Relaxed surfaces of AlCoFe6 (R-3m)

Miller indices refer to the conventional cell with roughly a = 8.1 Å, c = 5.0 Å. A slab's termination, or an adsorbate's site, needn't be the most stable one. Unless it was free, the lattice is the bulk crystal's, which may come from another functional.

A (11-20) slab (3 Al, 3 Co and 18 Fe atoms, net moment 49.2 μB), relaxed in RPBE with the first 12 atoms held:
24
Lattice="4.982 0 0 -1.6607 4.7362 0 0 0 24.3941" pbc="T T F"
Fe 0.807 1.118 5.784
Fe 2.514 3.618 5.784
Fe 3.3 1.215 5.895
Fe 0.021 3.521 5.895
Al 1.661 2.368 7.838
Fe 0 0 7.863
Fe 2.491 0 7.87
Co -0.83 2.368 7.873
Fe 0.83 1.184 9.922
Fe 3.321 1.184 9.922
Fe 0 3.552 9.922
Fe 2.491 3.552 9.922
Al 0 0 11.991
Co 2.491 0 11.955
Fe -0.83 2.368 11.952
Fe 1.661 2.368 11.978
Fe 3.329 1.183 13.998
Fe -0.007 3.553 13.998
Fe 0.847 1.19 14.063
Fe 2.474 3.546 14.063
Co -0.83 2.368 15.941
Fe 2.491 0 15.962
Fe 0 0 16.065
Al 1.661 2.368 16.273

A (11-20) slab with O added as an adsorbate (9 Al, 9 Co, 54 Fe and 1 O atoms, net moment 147.8 μB), relaxed in RPBE with the first 36 atoms held:
73
Lattice="-6.6426 4.7362 0 -8.3033 -4.7362 0 0 0 24.3941" pbc="T T F"
Al -6.643 -2.368 5.626
Al -8.303 2.368 5.626
Al -3.321 2.368 5.626
Fe -9.964 0 5.828
Fe -4.982 0 5.828
Fe 0 0 5.828
Co -9.134 -2.368 5.946
Co -4.152 -2.368 5.946
Fe -12.455 0 5.924
Fe -7.473 0 5.924
Fe -2.491 0 5.924
Co -5.812 2.368 5.946
Fe -7.459 -3.548 7.834
Fe -10.808 -1.188 7.834
Fe -5.826 -1.188 7.834
Fe -9.12 1.188 7.834
Fe -4.138 1.188 7.834
Fe -7.487 3.548 7.834
Fe -9.959 -3.552 7.888
Fe -8.308 -1.184 7.888
Fe -3.326 -1.184 7.888
Fe -11.62 1.184 7.888
Fe -6.638 1.184 7.888
Fe -4.987 3.552 7.888
Fe -9.134 -2.368 9.922
Fe -6.643 -2.368 9.922
Fe -4.152 -2.368 9.922
Co -12.455 0 9.922
Al -9.964 0 9.922
Co -7.473 0 9.922
Al -4.982 0 9.922
Co -2.491 0 9.922
Al 0 0 9.922
Fe -8.303 2.368 9.922
Fe -5.812 2.368 9.922
Fe -3.321 2.368 9.922
Fe -7.473 -3.532 11.977
Fe -13.293 -1.173 11.963
Fe -10.801 -1.19 11.971
Fe -8.314 -1.172 11.961
Fe -5.825 -1.191 11.983
Fe -3.329 -1.175 11.963
Fe -11.627 1.183 11.963
Fe -9.133 1.198 11.98
Fe -6.644 1.18 11.96
Fe -4.156 1.195 11.975
Fe -1.665 1.182 11.963
Fe -7.48 3.542 11.973
Al -11.633 -2.358 14.036
Co -9.142 -2.358 14.012
Co -4.161 -2.362 13.997
Fe -12.461 0.013 14.02
Fe -9.979 0.01 14.029
Fe -7.481 0.006 14.028
Fe -4.992 0.003 14.035
Fe -2.5 0.004 14.024
Fe -0.012 0.009 14.016
Co -5.826 2.374 14.011
Al -6.644 -2.355 14.08
Al -8.319 2.38 14.062
Fe -8.311 -1.188 15.995
Fe -3.295 -1.175 16.04
Fe -11.696 1.2 16.049
Fe -6.694 1.23 15.989
Fe -1.714 1.219 15.983
Fe -4.971 3.539 15.979
Fe -7.543 -3.62 16.088
Fe -10.805 -1.127 16.103
Fe -9.159 1.115 16.12
Fe -4.192 1.166 16.086
Fe -7.458 3.638 16.1
Fe -5.829 -1.086 16.187
O -4.507 -2.1 17.166

A (11-20) slab (9 Al, 9 Co and 54 Fe atoms, net moment 148.2 μB), relaxed in RPBE with the first 36 atoms held:
72
Lattice="-6.6426 4.7362 0 -8.3033 -4.7362 0 0 0 24.3941" pbc="T T F"
Al -6.643 -2.368 5.626
Al -8.303 2.368 5.626
Al -3.321 2.368 5.626
Fe -9.964 0 5.828
Fe -4.982 0 5.828
Fe 0 0 5.828
Co -9.134 -2.368 5.946
Co -4.152 -2.368 5.946
Fe -12.455 0 5.924
Fe -7.473 0 5.924
Fe -2.491 0 5.924
Co -5.812 2.368 5.946
Fe -7.459 -3.548 7.834
Fe -10.808 -1.188 7.834
Fe -5.826 -1.188 7.834
Fe -9.12 1.188 7.834
Fe -4.138 1.188 7.834
Fe -7.487 3.548 7.834
Fe -9.959 -3.552 7.888
Fe -8.308 -1.184 7.888
Fe -3.326 -1.184 7.888
Fe -11.62 1.184 7.888
Fe -6.638 1.184 7.888
Fe -4.987 3.552 7.888
Fe -9.134 -2.368 9.922
Fe -6.643 -2.368 9.922
Fe -4.152 -2.368 9.922
Co -12.455 0 9.922
Al -9.964 0 9.922
Co -7.473 0 9.922
Al -4.982 0 9.922
Co -2.491 0 9.922
Al 0 0 9.922
Fe -8.303 2.368 9.922
Fe -5.812 2.368 9.922
Fe -3.321 2.368 9.922
Fe -7.468 -3.541 11.978
Fe -13.29 -1.179 11.96
Fe -10.799 -1.197 11.977
Fe -8.308 -1.179 11.96
Fe -5.818 -1.197 11.977
Fe -3.326 -1.178 11.96
Fe -11.619 1.177 11.96
Fe -9.128 1.196 11.977
Fe -6.637 1.177 11.96
Fe -4.146 1.195 11.977
Fe -1.655 1.177 11.96
Fe -7.477 3.54 11.978
Co -9.134 -2.37 14.014
Fe -12.454 -0.001 14.016
Fe -9.964 -0.001 14.028
Fe -7.473 -0.001 14.015
Fe -4.982 -0.002 14.028
Fe -2.492 0 14.018
Co -10.794 2.367 14.012
Co -5.812 2.366 14.013
Fe -6.642 4.734 14.03
Al -6.643 -2.369 14.064
Al -8.303 2.369 14.064
Al -3.322 2.368 14.063
Fe -9.984 -3.519 15.996
Fe -8.285 -1.216 15.992
Fe -3.304 -1.218 15.992
Fe -11.643 1.216 15.992
Fe -6.662 1.215 15.992
Fe -4.963 3.518 15.993
Fe -7.495 -3.621 16.116
Fe -10.773 -1.116 16.11
Fe -5.792 -1.117 16.111
Fe -9.155 1.116 16.111
Fe -4.174 1.115 16.11
Fe -7.452 3.62 16.116
